Relaxed crystal structures

Al2SbAs (P-4m2), relaxed in r2SCAN+rVV10:
{"group": "P-4m2", "cell": {"a": 4.178, "c": 5.919}, "sites": [["Al", "2g", 0, 0.5, 0.2308], ["As", "1a", 0, 0, 0], ["Sb", "1c", 0.5, 0.5, 0.5]]}

RuAlSb (Cmce), relaxed in r2SCAN+rVV10:
{"group": "Cmce", "cell": {"a": 11.692, "b": 8.563, "c": 8.805}, "sites": [["Ru", "8d", 0.2215, 0, 0], ["Ru", "8f", 0.5, 0.2935, 0.1946], ["Al", "16g", 0.1248, 0.2665, 0.037], ["Sb", "16g", 0.3731, 0.0359, 0.2282]]}

Na3Al3Sb4 (I-43d), relaxed in r2SCAN+rVV10:
{"group": "I-43d", "cell": {"a": 10.018}, "sites": [["Na", "12a", 0.375, 0, 0.25], ["Al", "12b", 0.875, 0, 0.25], ["Sb", "16c", 0.0714, 0.0714, 0.0714]]}

Al7Sb5Te3 (R3m), relaxed in r2SCAN+rVV10:
{"group": "R3m", "cell": {"a": 8.608, "c": 21.022}, "sites": [["Al", "3a", 0, 0, 0.5], ["Al", "9b", 0.8445, 0.1555, 0.1666], ["Al", "9b", 0.1636, 0.8364, 0.3353], ["Sb", "3a", 0, 0, 0.1093], ["Sb", "3a", 0, 0, 0.6262], ["Sb", "9b", 0.1685, 0.8315, 0.4619], ["Te", "9b", 0.1592, 0.8408, 0.9608]]}

Al4Sb3As (P63mc), relaxed in r2SCAN+rVV10:
{"group": "P6_3mc", "cell": {"a": 8.509, "c": 7.006}, "sites": [["Al", "2b", "1/3", "2/3", 0.017], ["Al", "6c", 0.8257, 0.1743, 0.9893], ["As", "2b", "1/3", "2/3", 0.3709], ["Sb", "6c", 0.8315, 0.1685, 0.3698]]}

Al4Sb3As (I-42m), relaxed in r2SCAN+rVV10:
{"group": "I-42m", "cell": {"a": 6.035, "c": 12.052}, "sites": [["As", "2a", 0, 0, 0], ["Sb", "2b", 0, 0, 0.5], ["Sb", "4d", 0, 0.5, 0.25], ["Al", "8i", 0.2365, 0.2365, 0.1202]]}
